Relaxed point defects in LaSe2 (P21/c)

Each is one defect in a periodic cell, named by the atoms that it adds and removes. Nearby atoms may have rearranged, and its site needn't be the most stable one. Unless it was free, the lattice is the bulk crystal's, which may come from another functional.

Se in place of one La atom (La15Se33, charge +1), loosely relaxed in r2SCAN:
48
Lattice="-0.0095 8.5738 -8.5633 0.0095 8.5738 8.5633 8.6132 0 -8.5386" pbc="T T T"
Se 8.59 5.71 -11.852
Se 8.546 9.985 -11.819
La 6.204 7.661 -11.734
Se 8.555 12.089 -9.656
Se 5.421 9.696 -9.605
La 2.345 9.844 -9.581
Se 8.569 3.495 -9.478
Se 5.377 5.496 -9.539
Se 8.554 13.705 -7.657
Se 8.588 9.415 -7.591
La 6.174 11.793 -7.578
Se 3.169 11.863 -7.585
Se 8.57 4.998 -7.537
La 6.415 7.315 -7.461
La 6.159 3.096 -7.421
Se 3.288 7.591 -7.28
Se -0.004 9.52 -7.29
La 2.23 5.123 -5.396
Se 5.391 5.334 -5.366
La 2.442 13.723 -5.393
Se 5.493 13.93 -5.358
Se 5.364 1.039 -5.333
Se 0.046 7.297 -5.266
Se 3.113 9.002 -5.316
Se 5.491 9.639 -5.335
Se 0.026 11.278 -5.323
Se 8.461 11.362 -5.239
Se 8.607 5.404 -3.358
Se 3.371 7.574 -3.379
La 6.134 3.3 -3.25
Se 3.036 3.254 -3.198
Se 8.541 9.887 -3.155
Se 3.113 16.12 -3.178
La 6.495 7.56 -3.105
Se 3.181 11.897 -3.123
La 6.226 12.004 -3.087
Se 5.387 5.518 -1.174
La 2.269 14.059 -1.192
Se 5.451 9.698 -1.058
La 2.402 9.832 -1.119
La 2.287 5.465 -1.028
Se 0.054 7.859 -0.993
Se 3.135 7.47 1.055
La 6.258 7.475 1.103
Se 3.061 11.759 1.053
La 2.297 9.466 3.204
Se 0.045 7.08 3.27
Se 0.054 7.935 7.616

Se in place of one La atom (La15Se33, charge -1), loosely relaxed in r2SCAN:
48
Lattice="-0.0095 8.5738 -8.5633 0.0095 8.5738 8.5633 8.6132 0 -8.5386" pbc="T T T"
Se 8.586 9.524 -15.818
Se 8.605 7.249 -13.886
Se 8.587 5.659 -11.935
La 6.244 7.622 -11.773
Se 8.564 9.911 -11.846
Se 5.495 5.442 -9.638
Se 5.449 9.705 -9.632
Se 8.578 12.126 -9.59
Se 8.589 3.47 -9.486
La 2.388 9.773 -9.5
Se 8.547 5.042 -7.575
Se 3.171 11.893 -7.581
Se 8.533 13.714 -7.636
La 6.183 3.091 -7.462
La 6.173 7.348 -7.521
Se 3.156 7.453 -7.527
Se 8.507 9.399 -7.53
La 6.177 11.764 -7.542
La 2.332 5.253 -5.494
Se 5.434 5.285 -5.412
Se 0.043 11.247 -5.35
La 2.438 13.783 -5.405
Se 5.487 13.93 -5.396
Se 5.385 1.044 -5.35
Se 8.595 7.104 -5.341
Se 8.486 11.343 -5.268
Se 5.331 9.627 -5.158
Se 3.028 9.237 -4.446
Se 8.611 5.431 -3.427
Se 3.071 3.251 -3.217
La 6.178 3.286 -3.249
Se 3.416 7.249 -3.23
Se 8.571 9.847 -3.166
Se 3.138 16.164 -3.231
La 6.494 7.539 -3.119
La 6.271 11.973 -3.135
Se 3.212 12.15 -3.072
La 2.439 9.852 -1.269
Se 5.438 5.445 -1.14
Se 5.452 9.693 -1.103
La 2.333 14.185 -1.115
La 2.277 5.446 -1.035
Se 0.033 7.91 -0.993
Se 3.128 7.501 1.038
Se 3.082 11.733 1.019
La 6.247 7.469 1.078
La 2.321 9.521 3.189
Se 0.02 7.93 7.568

Se in place of one La atom (La15Se33, charge -3), loosely relaxed in r2SCAN:
48
Lattice="-0.0095 8.5738 -8.5633 0.0095 8.5738 8.5633 8.6132 0 -8.5386" pbc="T T T"
Se 8.571 11.385 -13.842
Se 8.431 7.209 -13.608
Se 8.534 10.04 -11.81
Se 8.467 5.609 -11.748
La 6.169 7.626 -11.647
Se 8.557 12.007 -9.692
Se 5.507 5.373 -9.589
Se 5.478 9.714 -9.558
La 2.394 9.716 -9.325
Se 3.725 7.056 -7.928
Se 8.594 4.956 -7.563
Se 3.202 11.951 -7.588
Se 8.578 13.646 -7.593
La 6.143 3.137 -7.457
Se 8.343 1 -7.379
La 6.228 11.674 -7.422
La 6.583 7.389 -7.34
Se 2.484 8.429 -6.515
La 2.382 5.58 -5.414
La 2.367 13.727 -5.403
Se 5.395 1.06 -5.278
Se 5.473 5.389 -5.312
Se 5.615 9.604 -5.335
Se 5.414 13.891 -5.312
Se 8.59 5.543 -3.268
Se 3.124 3.307 -3.191
La 6.151 3.344 -3.187
Se 3.147 11.876 -3.167
La 6.199 11.869 -3.213
Se 3.106 16.117 -3.16
Se 3.179 7.515 -3.087
La 6.258 7.651 -3.143
La 2.451 9.748 -1.179
La 2.283 13.942 -1.216
La 2.432 5.481 -1.086
Se 5.454 9.72 -1.063
Se 0.031 3.458 -1.041
Se 5.528 5.436 -1.036
Se 0.068 7.855 -0.943
Se 8.549 7.963 -0.866
Se 0.098 9.496 0.995
Se 3.147 7.488 1.134
Se 3.106 11.767 1.082
La 6.241 7.396 1.177
La 2.394 9.591 3.265
Se 0.063 11.58 3.258
Se 0.104 7.212 3.411
Se 0.026 10.068 5.347

Se in place of one La atom (La15Se33, charge -2, atomic moments summing to 0.7 μB), loosely relaxed in r2SCAN:
48
Lattice="-0.0095 8.5738 -8.5633 0.0095 8.5738 8.5633 8.6132 0 -8.5386" pbc="T T T"
Se 8.474 9.467 -15.979
Se 8.49 7.217 -13.654
Se 8.494 5.63 -11.766
Se 8.558 10.014 -11.818
La 6.172 7.628 -11.679
Se 8.568 11.971 -9.687
Se 5.429 5.43 -9.559
Se 5.453 9.7 -9.578
La 2.389 9.799 -9.443
Se 3.497 7.203 -7.828
Se 8.574 4.978 -7.556
Se 3.203 11.969 -7.613
Se 8.587 13.622 -7.577
La 6.224 11.695 -7.468
La 6.172 3.101 -7.438
La 6.486 7.369 -7.397
La 6.265 15.949 -7.405
Se 2.723 8.696 -6.217
Se 5.535 9.579 -5.366
La 2.385 13.732 -5.401
Se 5.408 1.045 -5.303
Se 5.452 5.376 -5.329
La 2.39 5.492 -5.339
Se 0.008 11.344 -5.317
Se 5.435 13.894 -5.313
Se 8.578 5.543 -3.318
Se 3.107 3.292 -3.198
La 6.178 3.328 -3.206
Se 8.591 10.026 -3.229
Se 3.157 11.882 -3.151
La 6.196 11.911 -3.168
Se 3.103 16.125 -3.172
La 6.264 7.622 -3.13
Se 3.206 7.506 -3.041
La 2.457 9.751 -1.153
La 2.233 13.96 -1.215
Se 5.537 5.425 -1.053
La 2.42 5.504 -1.059
Se 0.001 3.498 -1.005
Se 5.487 9.706 -1.043
Se 0.054 7.85 -0.947
Se 8.612 7.914 -0.902
Se 0.053 9.441 0.996
Se 3.17 7.491 1.128
Se 3.115 11.775 1.1
La 2.376 9.567 3.235
Se 0.066 7.185 3.342
Se 0.013 11.538 3.264
